Relaxed structures: Ta3Si on amorphous HfSiO4

The learned potential PET-MAD made the oxide and the electrode by melting and quenching. DFT then relaxed the atoms toward forces of 0.1 eV/Å.

A periodic stack of oxide and electrode (Hf19O76Si37Ta53), relaxed in r2SCAN:
185
Lattice="10.5 0 0 0 10.5 0 0 0 26.7894" pbc="T T T"
Si 9.828 1.836 0.201
O 6.945 7.279 0.205
O 0.798 1.149 0.506
O 6.386 2.694 0.468
O 5.31 9.381 0.577
O 1.678 9.111 0.727
Hf 5.318 1.101 1.179
O 3.501 6.83 1.244
Si 6.649 8.569 1.163
O 8.135 9.264 1.175
Hf 9.942 8.306 1.297
O 8.903 1.641 1.464
O 5.474 5.218 1.629
O 0.063 6.437 1.553
O 3.353 1.086 1.792
Hf 6.74 3.88 2.225
O 8.555 4.706 2.16
Si 4.037 5.698 2.253
Hf 1.711 10.442 2.317
O 6.601 0.424 2.415
O 3.053 4.405 2.43
O 10.29 9.84 2.581
O 5.207 2.521 2.711
Si 9.593 5.804 2.698
O 6.312 8.041 2.662
O 8.77 7.262 2.914
Hf 8.458 0.381 3.087
Hf 3.344 2.646 3.22
O 2.54 9.189 3.546
O 1.584 1.409 3.749
O 4.187 6.353 3.716
Si 7.49 7.9 3.783
O 6.441 4.363 4.106
O 10.293 5.452 4.099
O 7.995 9.32 4.282
O 8.739 1.752 4.484
O 7.099 6.837 4.911
Si 2.371 8.862 5.133
O 3.345 2.316 5.192
Si 6.521 5.374 5.334
Si 3.797 6.351 5.286
Si 2.058 1.35 5.372
O 0.991 8.058 5.383
O 2.415 5.572 5.562
O 3.601 7.936 5.707
Hf 0.548 6.178 5.813
O 2.385 10.332 5.862
O 5.07 5.656 6.026
Hf 9.519 2.587 6.112
O 0.828 1.916 6.215
O 7.582 4.676 6.354
O 10.029 4.464 6.709
O 9.29 6.784 6.965
Si 8.699 5.239 7.464
O 8.906 2.134 7.864
Si 5.764 1.136 8.34
Si 1.42 6.728 8.611
Si 6.231 7.113 8.586
Ta 7.068 9.534 8.808
Ta 9.028 7.488 8.891
Ta 3.793 7.95 9.12
Si 2.218 4.106 9.34
Si 9.861 10.132 9.278
Si 6.312 3.238 9.444
Ta 2.134 10.363 9.632
Ta 8.792 2.541 9.742
Ta 3.984 2.307 9.773
Ta 7.682 5.333 9.838
Si 4.728 10.164 10.063
Ta 4.871 5.358 10.154
Ta 0.095 5.193 10.485
Si 2.53 6.26 10.637
Ta 0.712 8.202 10.734
Ta 1.159 2.199 10.824
Ta 6.874 0.868 10.995
Si 8.725 8.963 11.006
Ta 6.386 8.091 11.057
Ta 3.543 8.385 11.792
Ta 9.834 0.544 11.892
Si 8.438 4.263 11.949
Ta 2.733 3.998 12.011
Ta 5.865 3.324 12.13
Si 1.72 10.226 12.148
Ta 3.785 1.1 12.157
Si 6.611 5.802 12.197
Ta 9.084 6.789 12.566
Si 5.417 9.832 12.804
Ta 0.112 4.104 13.113
Ta 1.721 6.471 13.056
Ta 7.875 9.651 13.279
Ta 8.367 2.248 13.525
Ta 4.46 5.448 13.614
Ta 0.299 8.777 13.693
Ta 1.282 1.593 13.932
Ta 6.035 7.593 13.912
Si 3.98 2.893 13.951
Ta 5.982 1.305 14.375
Ta 3.279 9.477 14.379
Ta 7.783 5.032 14.484
Ta 2.216 4.251 15.188
Ta 9.362 0.328 15.273
Ta 0.129 6.233 15.298
Ta 8.396 7.873 15.517
Ta 10.096 3.393 15.73
Ta 3.147 6.859 15.805
Ta 3.322 1.315 15.881
Ta 5.445 3.882 15.854
Ta 5.973 9.546 15.941
Ta 0.824 9.174 16.242
Ta 7.839 2.225 16.541
Ta 5.873 6.558 16.597
Ta 8.459 5.324 17.171
Ta 3.397 9.355 17.299
Ta 0.43 1.413 17.408
Ta 5.43 1.314 17.677
Si 10.017 7.413 17.732
Ta 0.836 4.886 17.771
Ta 8.337 9.739 17.768
Ta 3.397 3.574 17.886
Ta 2.042 7.199 18.446
O 6.874 6.088 18.502
Si 2.807 1.079 18.556
Ta 6.236 3.844 18.601
Si 9.437 3.308 18.684
Ta 0.721 9.636 18.835
Si 7.741 1.555 18.973
O 7.142 8.822 19.302
Si 6.861 7.26 19.682
Ta 1.387 2.811 19.856
O 5.405 7.07 20.33
O 2.469 6.615 20.461
Hf 4.27 5.493 20.566
Hf 6.499 10.426 20.624
O 5.718 4.017 20.715
O 8.049 6.923 20.72
O 4.622 0.233 20.841
O 10.126 8.913 20.801
O 10.431 6.28 21.063
Si 9.433 7.495 21.258
Hf 8.922 2.283 21.35
Si 1.422 5.947 21.537
O 1.518 4.326 21.557
O 6.855 1.651 21.724
O 0.434 1.818 21.659
O 2.281 10.143 21.776
Si 3.515 0.688 21.909
O 2.954 2.209 21.881
Si 6.43 3.239 21.98
O 7.947 3.842 22.026
O 7.13 9.194 22.065
Hf 0.388 10.273 22.116
O 4.064 5.623 22.506
O 9.24 7.803 22.899
O 9.151 0.699 22.951
O 1.582 6.562 23.032
Hf 1.493 3.022 23.237
O 5.557 3.282 23.294
Si 7.714 8.432 23.334
O 4.217 0.472 23.389
O 10.061 3.419 23.832
O 6.968 7.124 23.835
O 0.671 9.4 23.916
Hf 3.421 5.824 24.328
Si 8.451 0.538 24.42
O 1.977 1.372 24.523
O 2.358 4.203 24.479
Hf 0.362 7.336 24.544
O 7.975 9.486 24.541
O 7.313 1.576 24.729
Si 3.518 0.8 24.79
Si 9.351 4.208 25.08
O 9.876 5.742 25.1
Hf 6.012 3.002 25.223
O 7.685 4.411 25.196
O 4.682 7.29 25.302
O 4.996 4.81 25.359
O 2.142 7.189 25.444
Hf 6.445 6.221 25.468
O 9.601 0.793 25.617
O 3.076 9.958 25.6
O 4.514 1.619 25.77
Hf 1 10.196 25.796
O 10.22 8.536 26.088
O 9.79 3.333 26.398
Hf 3.539 8.18 26.671

A periodic stack of oxide and electrode (Hf19O76Si37Ta53), relaxed in r2SCAN:
185
Lattice="10.5 0 0 0 10.5 0 0 0 27.3661" pbc="T T T"
O 1.312 4.172 0.15
O 3.854 5.006 0.189
O 4.532 8.082 0.21
O 2.451 10.11 0.185
O 5.046 0.555 0.34
O 8.877 0.751 0.308
O 1.762 7.257 0.323
O 3.344 2.437 0.808
Si 2.744 3.991 0.814
O 7.553 8.737 0.848
Hf 5.745 9.303 1.135
Hf 8.617 7.179 1.283
Hf 1.251 9.076 1.262
O 9.829 2.889 1.372
Si 9.706 1.299 1.571
O 5.915 3.762 1.672
O 9.551 5.308 1.686
Hf 5.12 2.004 1.871
O 6.936 6.268 1.898
O 0.501 0.424 1.956
O 6.617 0.564 2.287
O 2.696 4.389 2.376
O 9.967 7.989 2.622
Si 6.436 4.95 2.681
O 4.95 8.99 2.929
O 8.991 1.287 3.061
Hf 9.584 3.977 3.161
O 2.517 9.973 3.23
Si 7.67 0.393 3.51
O 7.679 4.279 3.472
O 4.508 1.939 3.683
O 1.044 2.708 3.651
Si 1.886 4.126 3.722
O 5.212 5.357 3.713
O 8.06 9.335 3.783
O 0.695 5.218 3.93
Si 3.791 9.255 3.983
Si 9.456 8.511 4.107
Hf 1.111 0.669 4.188
O 3.133 7.832 4.511
O 0.034 9.605 4.535
O 7.175 1.187 4.783
O 2.983 4.196 4.882
Si 4.487 4.799 5.04
O 9.296 7.315 5.23
O 9.592 3.946 5.272
O 4.385 10.163 5.259
Hf 5.425 1.744 5.475
O 5.39 3.709 5.75
O 2.175 0.335 5.865
Si 3.028 7.231 6.007
Hf 10.353 5.686 6.083
O 4.132 5.998 6.153
O 1.615 6.649 6.513
Ta 9.602 2.594 6.649
Si 3.553 10.312 6.845
O 3.567 8.444 6.932
Si 6.902 9.548 6.882
O 4.201 1.478 7.111
Si 9.158 10.266 7.085
Ta 8.516 7.465 7.513
Ta 1.099 0.862 7.579
Si 7.331 2.674 7.633
Si 6.734 5.715 8.05
Ta 5.318 8.06 8.251
Ta 4.264 5.28 8.409
Ta 5.723 0.687 8.542
Ta 8.934 4.659 8.808
Ta 0.834 3.442 8.873
Ta 1.088 6.557 8.908
Ta 3.479 2.621 9.034
Ta 10.48 9.206 8.951
Ta 9.065 1.353 9.107
Ta 3.056 9.732 9.341
Ta 7.733 9.268 9.411
Ta 6.326 3.468 9.754
Si 2.598 4.844 10.239
Ta 1.258 0.893 10.493
Ta 6.492 6.557 10.513
Ta 3.765 7.145 10.458
Ta 9.181 7.282 10.731
Si 7.07 1.016 10.823
Ta 5.566 9.237 10.879
Ta 4.49 1.469 11.193
Ta 0.127 5.104 11.198
Si 7.985 4.625 11.332
Ta 1.186 8.536 11.297
Ta 9.526 2.513 11.42
Ta 9.284 10.132 11.56
Ta 4.748 4.508 11.824
Ta 2.08 3.164 12.014
Ta 2.208 6.262 12.531
Ta 3.384 9.616 12.495
Si 7.538 8.324 12.608
Ta 6.992 2.636 12.943
Ta 5.186 7.161 13.229
Ta 5.995 10.479 13.277
Ta 0.853 0.271 13.364
Ta 7.979 5.852 13.579
Ta 10.032 7.893 13.557
Ta 4.422 2.362 13.941
Si 9.523 2.784 13.85
Ta 8.645 0.318 14.346
Si 1.74 2.689 14.436
Si 5.838 4.714 14.393
Ta 0.364 4.997 14.394
Ta 3.258 4.963 14.627
Ta 2.438 7.961 14.703
Si 4.75 9.044 14.963
Ta 2.825 0.505 15.298
Ta 7.344 8.483 15.303
Ta 7.765 3.255 15.657
Ta 6 0.692 15.938
Si 9.251 6.745 15.908
Ta 10.407 1.801 16.021
Ta 0.221 9.308 15.995
Ta 5.048 6.728 16.148
Ta 4.977 3.307 16.463
Ta 1.325 6.357 16.714
Ta 2.158 3.152 16.891
Si 10.186 4.313 16.936
Ta 8.449 0.021 16.988
Ta 3.467 9.209 17.15
Si 3.561 5.125 17.513
Si 1.557 0.531 17.66
Si 3.977 1.223 17.656
Si 3.366 7.173 18.542
Ta 1.16 8.519 18.454
O 0.164 1.105 20.416
O 0.535 8.892 20.361
O 10.249 3.765 20.909
O 4.898 2.873 21.168
O 7.747 4.722 21.24
O 9.901 6.43 21.216
Si 0.139 10.23 21.249
O 2.132 2.606 21.343
Si 0.509 2.421 21.37
Si 9.31 4.958 21.565
O 9.226 9.626 21.847
Si 3.619 2.26 21.936
Hf 6.005 4.285 22.075
O 3.694 0.658 22.195
O 4.768 5.759 22.249
Hf 0.586 7.714 22.183
O 2.626 8.054 22.341
O 1.143 9.988 22.511
O 10.384 1.8 22.751
O 1.422 5.97 23.024
O 9.528 4.827 23.193
O 3.794 3.007 23.389
Hf 3.435 6.563 23.41
Hf 3.099 9.799 23.428
O 6.937 0.068 23.582
Hf 8.546 9.379 23.65
O 1.241 3.534 23.878
O 6.547 4.141 23.939
Si 0.481 4.922 23.887
O 7.369 7.775 23.874
O 4.666 8.242 23.93
O 10.225 8.079 24.035
Hf 0.663 1.712 24.559
Si 6.047 7.906 24.784
O 2.029 0.201 24.873
O 4.597 0.403 24.918
Si 3.465 3.475 24.898
O 3.402 5.106 24.912
Si 6.208 0.227 25.004
O 9.41 0.226 25.013
O 2.393 7.553 25.143
O 0.309 5.449 25.403
O 5.664 6.535 25.602
O 2.371 2.516 25.667
O 6.373 9.234 25.735
O 7.126 1.317 25.838
O 4.776 3.069 25.821
Hf 6.197 4.505 25.791
O 9.782 2.487 25.921
Hf 0.419 7.529 25.942
Si 8.726 1.225 26.136
Hf 3.405 0.957 26.553
O 7.861 4.2 26.681
Hf 3.46 6.76 26.736
O 9.337 6.572 26.896
Hf 9.834 4.489 27.158
O 10.411 8.959 27.231

A periodic stack of oxide and electrode (Hf19O76Si37Ta53), relaxed in r2SCAN:
185
Lattice="10.5 0 0 0 10.5 0 0 0 26.8172" pbc="T T T"
O 5.465 9.034 0.003
O 2.965 5.915 0.088
Hf 8.164 3.416 0.305
Hf 9.884 6.955 0.393
Hf 0.997 2.295 0.499
O 0.87 8.28 0.66
Si 2.083 9.31 0.675
O 7.813 10.052 0.699
O 9.63 2.457 1.234
O 1.402 0.212 1.402
O 2.534 3.026 1.563
O 8.511 7.558 1.584
Si 4.958 8.696 1.552
O 3.355 8.9 1.645
Hf 3.918 5.762 1.725
O 5.284 7.109 1.678
O 0.085 5.681 1.754
O 7.5 3.565 2.381
O 4.8 3.983 2.49
Hf 8.073 9.132 2.623
O 5.839 9.527 2.627
O 4.371 1.383 2.76
Si 3.59 2.756 2.758
O 9.974 9.546 2.916
Si 0.712 0.023 2.966
O 2.951 6.37 3.234
Si 10.387 5.65 3.344
O 0.273 1.499 3.41
Si 6.249 3.934 3.404
O 7.773 0.686 3.461
Hf 8.949 2.285 3.514
O 8.854 5.589 3.787
O 0.504 4.212 3.883
O 1.9 9.979 3.874
Hf 5.758 0.64 4.045
O 6.373 5.388 4.077
O 0.606 6.865 4.149
O 7.511 7.889 4.129
O 2.926 3.139 4.172
O 6.057 2.692 4.397
Si 7.648 6.359 4.568
Si 2.155 6.699 4.608
Si 1.724 3.906 4.963
O 4.266 10.153 5.023
Si 2.747 9.606 5.175
O 8.62 2.819 5.322
O 2.703 8 5.363
O 2.268 5.35 5.497
O 6.309 0.638 6.125
O 1.21 3.04 6.179
O 7.905 6.182 6.166
O 2.345 10.449 6.494
Hf 7.278 2.411 6.805
Hf 4.264 0.864 7.023
O 5.205 2.702 7.147
Si 9.466 9.209 7.354
Ta 9.11 5.072 7.606
Ta 7.016 10.157 7.942
Ta 0.541 2.627 7.972
Ta 7.526 7.361 7.99
Si 5.158 8.439 7.987
Ta 1.203 10.48 8.286
Si 9.171 0.879 8.476
Si 10.133 7.161 8.543
Si 6.856 5.057 8.909
Si 3.042 8.195 8.925
Ta 5.051 3.043 9.118
Si 2.903 4.531 9.24
Ta 8.53 3.268 9.424
Ta 4.398 0.031 9.735
Ta 4.81 6.316 9.659
Ta 2.532 1.978 10.02
Ta 9.235 9.123 10.093
Ta 1.446 6.669 10.299
Ta 6.51 8.763 10.326
Ta 0.572 4.036 10.381
Ta 7.178 1.27 10.588
Ta 8.754 6.069 10.649
Ta 10.398 1.142 10.814
Ta 1.664 9.434 10.754
Si 4.003 8.499 11.273
Ta 6.468 4.294 11.409
Si 4.778 2.006 11.584
Ta 3.462 4.437 11.827
Ta 5.691 6.94 12.303
Si 8.033 8.052 12.345
Si 1.393 2.613 12.482
Ta 9.201 3.02 12.459
Ta 0.106 8.191 12.635
Ta 5.67 10.137 12.634
Ta 8.366 0.02 12.742
Ta 0.601 5.188 12.856
Ta 2.778 6.965 12.922
Ta 2.924 10.405 12.984
Ta 6.626 2.564 13.472
Ta 8.194 5.797 13.493
Ta 0.377 0.466 13.864
Ta 3.573 2.516 13.954
Ta 5.559 5.439 14.375
Ta 6.739 8.398 14.825
Si 8.893 3.84 14.944
Ta 4.108 8.146 15.003
Ta 9.323 8.524 15.028
Ta 3.007 5.189 15.135
Ta 5.592 0.638 15.198
Ta 0.963 2.96 15.188
Ta 8.513 1.266 15.27
Ta 1.442 8.692 15.286
Ta 0.256 5.833 15.514
Ta 2.803 0.514 15.964
Ta 6.39 3.629 16.152
Ta 8.075 5.997 16.384
Si 3.499 3.045 16.654
Ta 10.452 0.214 16.805
Si 2.607 7.107 16.989
Si 5.16 9.377 17.033
Ta 5.481 6.727 17.082
Ta 7.727 9.371 17.247
Ta 9.7 3.468 17.34
Ta 5.612 1.54 17.684
Si 1.466 2.144 17.668
Ta 10.449 7.357 17.703
Ta 1.62 4.858 17.891
Si 8.202 1.402 17.993
Ta 7.196 3.801 18.645
Si 7.683 7.214 18.594
O 0.497 7.971 19.931
O 1.855 4.72 19.96
Si 0.973 6.277 20.085
O 7.723 7.257 20.538
O 6.27 9.755 20.564
O 7.135 4.292 20.655
O 9.039 9.622 20.692
O 3.611 0.055 20.782
O 10.138 5.68 20.909
Si 7.622 8.888 20.924
O 1.005 10.439 20.911
Si 0.059 9.137 21.012
O 2.205 2.328 21.242
O 4.482 7.991 21.211
Si 4.793 9.563 21.259
Si 2.29 0.74 21.474
Hf 8.391 5.592 21.626
O 1.988 6.486 21.573
O 5.762 1.91 21.818
Hf 2.147 4.212 21.926
O 4.141 4.668 21.866
Hf 5.88 3.808 22.18
O 0.147 8.453 22.485
O 7.478 8.792 22.549
Hf 4.303 6.699 22.675
O 6.307 5.912 22.773
O 8.665 3.8 22.944
O 4.937 9.954 22.872
O 2.298 0.565 23.145
O 8.19 1.127 23.348
O 0.717 4.961 23.313
Hf 6.244 0.919 23.437
O 0.145 2.065 23.4
Hf 1.255 7.142 23.433
O 8.733 6.316 23.55
O 2.923 8.254 23.619
Si 9.087 2.379 23.669
O 2.499 3.099 23.867
O 2.983 5.773 23.911
Hf 7.197 7.581 24.008
Si 1.615 1.741 24.051
O 6.008 3.022 24.131
O 5.204 7.551 24.374
Hf 9.757 4.911 24.663
Hf 4.228 9.337 24.78
O 6.667 9.742 24.845
O 4.837 1.048 25.068
O 8.976 2.909 25.245
O 0.289 6.616 25.248
Hf 2.581 4.625 25.437
O 1.426 1.384 25.62
Si 5.278 2.558 25.553
O 7.951 7.918 25.88
O 4.132 3.553 26.037
O 0.819 3.946 26.139
O 2.761 9.576 26.071
Si 7.096 9.26 26.356
O 8.703 5.217 26.48
O 6.452 2.582 26.663

A periodic stack of oxide and electrode (Hf19O76Si37Ta53), relaxed in r2SCAN:
185
Lattice="10.5 0 0 0 10.5 0 0 0 26.6312" pbc="T T T"
O 8.767 2.619 0.131
O 3.52 3.611 0.118
Si 5.972 7.481 0.059
Hf 3.49 5.528 0.218
Si 10.218 1.983 0.359
O 9.714 7.243 0.627
O 2.649 10.304 0.63
O 10.107 0.333 0.676
Hf 4.899 2.062 0.77
O 6.332 3.395 0.848
O 1.436 5.075 1.055
Si 7.88 3.509 1.186
O 8.412 5 1.289
O 6.31 7.714 1.641
Hf 0.767 6.83 1.663
O 0.345 2.526 1.764
O 8.76 9.14 1.884
O 6.124 0.872 1.959
Hf 2.231 3.417 1.959
O 0.91 9.026 2.108
Si 2.501 9.642 2.09
O 3.559 2.04 2.154
Hf 8.168 6.769 2.248
Si 10.043 10.037 2.195
O 3.564 8.451 2.267
O 3.617 5.133 2.354
O 8.146 2.58 2.625
Si 6.828 1.635 3.188
O 9.952 6.634 3.213
O 2.418 0.066 3.4
Hf 5.264 8.353 3.428
O 10.102 0.512 3.454
O 7.289 5.539 3.567
Hf 10.101 2.667 3.787
O 1.396 3.555 3.774
O 5.862 2.697 3.874
Si 3.463 5.664 3.915
O 1.951 6.365 3.907
O 7.302 8.089 3.891
O 4.593 6.769 4.246
O 7.486 0.651 4.306
O 4.566 9.766 4.626
Si 3.241 0.175 4.818
O 9.273 4.304 4.769
O 3.684 4.41 4.942
Si 7.853 5.13 5.002
O 3.547 1.721 5.137
O 9.661 8.73 5.094
Hf 0.326 6.228 5.172
Si 8.138 8.185 5.273
O 0.486 1.901 5.382
Hf 5.295 3.08 5.713
O 8.454 6.583 5.703
Hf 0.045 10.424 5.824
Si 7.323 0.4 5.939
Hf 2.127 3.138 5.863
O 6.793 4.386 5.946
O 2.11 10.158 5.922
O 1.146 4.811 6.129
O 7.246 9.254 6.14
O 6.147 1.378 6.419
O 8.796 0.794 6.553
O 3.832 3.161 7.283
Si 1.384 7.383 7.38
Si 10.248 8.804 8.225
Ta 1.946 10.176 8.182
Si 1.232 2.116 8.286
Si 4.422 6.156 8.421
Ta 9.474 0.763 8.733
Ta 3.835 1.676 8.784
Ta 2.702 4.274 8.892
Si 4.332 9.636 8.854
Si 7.404 2.241 9.306
Si 0.231 4.048 9.311
Ta 2.603 7.827 9.578
Ta 0.026 6.597 9.746
Ta 5.964 4.44 9.814
Ta 8.316 8.788 9.833
Ta 5.695 7.649 10.007
Ta 6.109 0.206 10.234
Si 7.941 6.262 10.369
Ta 0.491 9.552 10.627
Ta 1.005 1.903 10.866
Ta 8.833 3.772 10.861
Ta 3.692 5.765 10.943
Ta 4.047 2.949 11.252
Ta 3.148 10.482 11.27
Ta 8.559 0.548 11.566
Si 6.56 2.58 11.676
Ta 1.125 4.805 11.749
Ta 6.944 8.59 12.37
Ta 6.426 5.208 12.51
Ta 1.777 7.734 12.523
Ta 9.581 7.907 12.452
Ta 4.527 7.714 12.769
Ta 5.554 0.578 13.123
Si 9.062 5.067 13.069
Ta 0.428 0.266 13.268
Ta 2.825 2.094 13.462
Ta 3.372 5.051 13.497
Ta 8.179 2.34 13.591
Ta 0.3 3.063 13.817
Ta 2.934 9.797 14.13
Ta 8.269 9.96 14.251
Ta 5.428 3.283 14.444
Ta 0.542 5.824 14.577
Ta 8.299 7.101 14.731
Ta 5.646 6.039 15.101
Ta 3.036 7.291 15.186
Ta 5.581 9.012 15.235
Ta 0.339 8.749 15.311
Si 4.338 0.928 15.427
Ta 8.256 4.237 15.49
Ta 9.562 1.16 15.963
Ta 1.815 1.409 16.133
Ta 6.787 1.546 16.218
Ta 3.039 4.553 16.244
Si 0.32 3.722 16.381
Ta 8.052 9.012 16.866
Ta 10.236 6.274 17.049
Ta 3.164 9.593 17.08
Si 7.581 6.224 17.275
Ta 5.917 4.26 17.455
Ta 4.839 7.161 17.509
Ta 4.248 2.103 17.719
Si 2.086 7.273 17.691
Si 5.691 10.02 17.689
Ta 0.298 9.499 17.947
Ta 8.745 3.606 18.025
Si 10.48 1.607 18.317
Ta 8.001 0.81 18.473
Si 3.475 5.258 18.678
Si 2.191 0.881 18.82
Ta 1.572 3.494 18.9
O 5.296 3.174 19.221
O 10.092 8.184 19.786
Si 9.424 9.739 20.092
O 6.616 1.191 20.28
O 7.815 9.475 20.408
Si 5.849 2.627 20.641
O 1.433 3.365 20.884
O 0.083 5.674 21.038
Si 10.349 7.263 21.156
Si 6.73 10.33 21.221
O 5.377 9.435 21.316
O 6.897 3.586 21.391
O 10.027 10.271 21.49
Hf 2.677 1.913 21.636
O 4.624 2.226 21.629
O 8.975 7.451 21.996
O 1.044 7.953 21.969
O 2.278 0.162 22.326
O 2.84 5.125 22.398
Hf 0.909 4.673 22.544
O 4.097 7.443 22.59
O 7.136 0.32 22.688
Si 5.151 8.649 22.722
Hf 0.704 9.672 22.949
Si 3.928 5.944 23.195
Hf 6.908 4.093 23.311
O 6.521 8.041 23.3
O 1.971 2.689 23.427
O 5.297 5.164 23.412
O 10.113 3.396 23.51
Hf 8.266 7.321 23.775
O 4.715 9.815 23.807
O 8.162 5.406 23.953
O 0.146 0.742 24.121
O 0.784 6.138 24.135
Si 0.564 2.28 24.199
Hf 6.338 0.669 24.457
O 6.589 2.582 24.475
O 2.042 8.665 24.496
O 9.657 8.63 24.59
O 3.285 6.221 24.738
Si 1.825 7.078 24.898
Hf 3.53 9.726 25.544
O 7.577 10.445 25.746
O 4.664 0.912 25.752
O 0.743 2.447 25.849
O 7.4 7.696 25.932
O 4.823 8.511 26.224
Hf 8.855 9.106 26.333
O 2.019 7.192 26.546
O 5.366 6.006 26.581

A periodic stack of oxide and electrode (Hf19O76Si37Ta53), relaxed in r2SCAN:
185
Lattice="10.5 0 0 0 10.5 0 0 0 27.8798" pbc="T T T"
O 3.332 0.894 0.034
O 1.21 9.871 0.167
Hf 8.07 6.078 0.295
O 4.147 8.447 0.371
O 9.762 2.922 0.529
O 6.841 4.607 0.643
Si 5.503 3.773 0.974
O 4.13 4.741 1.01
O 9.118 0.054 1.33
Hf 0.704 6.743 1.434
O 2.815 6.705 1.56
O 7.338 7.335 1.823
Si 1.457 9.969 1.794
O 9.509 5.769 1.943
Si 4.352 8.975 1.962
Hf 7.547 9.329 1.962
O 5.698 9.908 1.972
Hf 9.603 1.883 2.126
O 1.514 4.655 2.169
Si 3.05 5.219 2.208
O 2.986 9.801 2.243
O 0.525 8.708 2.271
O 5.593 3.102 2.424
O 0.932 0.872 2.466
O 7.835 1.921 2.99
O 4.612 7.903 3.128
O 1.032 6.72 3.516
Si 6.77 3.024 3.57
O 7.5 4.488 3.633
O 8.571 8.657 3.628
O 3.69 5.047 3.657
Hf 7.707 6.473 3.738
O 10.428 2.839 3.755
Hf 0.156 4.907 3.859
Hf 10.417 8.204 4.346
Hf 1.341 1.503 4.542
O 1.312 9.88 4.603
O 9.421 6.308 4.741
O 3.106 2.016 5.039
O 6.125 2.586 4.975
O 6.455 6.985 5.063
Hf 4.697 7.845 5.138
O 1.552 4.581 5.176
Si 3.06 5.204 5.204
O 4.384 9.786 5.316
O 3.099 6.78 5.52
Hf 4.603 2.555 6.225
O 4.052 4.43 6.178
O 0.558 0.985 6.279
O 10.483 8.701 6.295
Si 1.033 9.921 6.288
Si 4.019 9.884 6.903
O 2.406 9.727 7.094
O 4.522 0.85 7.401
O 4.733 8.481 7.4
Si 2.646 3.099 9.058
Si 7.686 6.841 9.112
Ta 5.215 7.706 9.346
Si 10.081 0.84 9.532
Ta 4.818 1.859 9.451
Si 6.432 10.417 9.476
Ta 5.774 4.877 9.623
Si 0.529 9.18 9.746
Ta 7.899 2.087 9.851
Ta 0.264 3.333 9.999
Si 8.437 4.705 9.984
Si 3.234 5.641 9.98
Si 4.134 10.019 10.207
Ta 8.375 9.197 10.363
Ta 1.957 0.909 10.714
Ta 9.981 6.997 10.825
Ta 2.582 8.092 10.8
Ta 3.719 3.313 11.586
Ta 7.213 6.477 11.711
Si 5.92 8.71 11.651
Ta 6.67 3.531 11.761
Ta 9.579 1.269 12.119
Ta 6.574 0.689 12.186
Ta 1.544 5.704 12.189
Ta 4.484 6.275 12.217
Si 1.162 3.015 12.3
Ta 0.624 9.185 12.432
Ta 9.285 4.526 12.541
Ta 3.948 10.154 12.813
Ta 8.398 9.087 13.136
Ta 1.636 0.944 13.847
Ta 2.884 4.162 14.03
Ta 7.945 2.417 14.052
Ta 6.125 4.694 14.138
Ta 10.272 7.008 14.088
Ta 2.559 7.908 14.055
Si 7.769 6.71 14.228
Ta 5.668 8.177 14.207
Ta 4.783 2.156 14.382
Ta 0.166 3.292 14.627
Si 4.211 6.164 14.938
Ta 6.639 0.3 15.21
Ta 3.741 10.184 15.577
Ta 8.886 4.964 15.725
Ta 0.834 9.215 15.812
Ta 1.502 5.715 15.909
Ta 8.419 8.599 16.031
Ta 9.551 1.052 16.298
Ta 2.088 2.074 16.392
Ta 7.068 2.952 16.581
Ta 6.517 6.146 16.565
Ta 4.231 4.237 16.704
Si 5.943 8.778 16.696
Ta 3.57 7.647 16.926
Si 4.735 1.657 17.019
Ta 9.817 6.741 17.571
Ta 0.051 3.752 17.73
Ta 7.016 0.267 18.051
Ta 2.738 10.335 18.196
Si 1.366 8.063 18.263
Si 0.592 1.321 18.538
Ta 2.352 5.486 18.481
Ta 9.648 9.634 18.582
Ta 7.366 7.812 18.832
Ta 5.73 3.475 18.869
Ta 8.069 4.936 18.908
Si 4.965 9.048 18.889
Ta 2.848 2.717 19.015
Ta 8.693 2.168 19.078
Ta 4.96 6.309 19.061
Si 4.833 0.972 19.414
O 9.896 9.36 20.781
O 7.705 7.721 20.925
O 8.16 4.837 21.03
O 4.712 6.646 21.022
O 9.121 2.316 21.308
Hf 10.427 0.68 21.447
O 3.107 2.98 21.437
Hf 3.53 4.979 21.505
O 1.845 0.721 21.593
Hf 6.559 6.077 21.64
Si 9.14 8.158 21.569
O 10.084 6.887 21.736
Si 8.863 3.761 22.038
O 1.898 5.843 22.031
Si 2.894 1.657 22.369
O 10.253 4.384 22.567
O 4.241 0.848 22.727
Si 0.426 5.873 22.657
O 5.081 5.261 23.003
O 8.78 8.795 23.01
O 7.793 3.63 23.247
O 6.137 9.011 23.272
O 7.342 6.653 23.436
O 10.409 0.38 23.472
Si 7.46 8.217 23.748
O 2.217 2.097 23.787
Hf 5.375 0.111 24.107
O 6.853 1.332 24.122
O 3.102 4.42 24.169
O 0.458 6.353 24.207
Si 7.062 2.888 24.489
Si 4.653 4.847 24.529
Si 2.222 3.257 24.889
O 5.638 3.592 24.85
Si 0.399 10.465 24.934
O 0.718 3.617 25.282
O 7.708 8.579 25.317
O 1.986 10.401 25.265
O 10.417 8.957 25.555
O 4.447 0.959 25.732
O 7.999 2.982 25.788
O 4.476 5.797 25.828
Hf 0.454 6.983 26.034
O 5.251 9.153 25.978
O 10.096 0.839 26.134
O 2.971 3.015 26.317
O 2.424 7.886 26.256
Hf 9.721 3.405 26.509
Si 6.656 8.528 26.552
O 9.396 5.398 26.713
Hf 3.245 9.812 26.686
Si 4.028 1.969 26.941
O 6.644 7.03 27.129
Hf 3.482 6.619 27.376
Hf 9.693 9.763 27.382
O 1.517 5.944 27.454
O 5.251 2.72 27.665
O 7.552 9.39 27.673
O 9.888 7.692 27.815
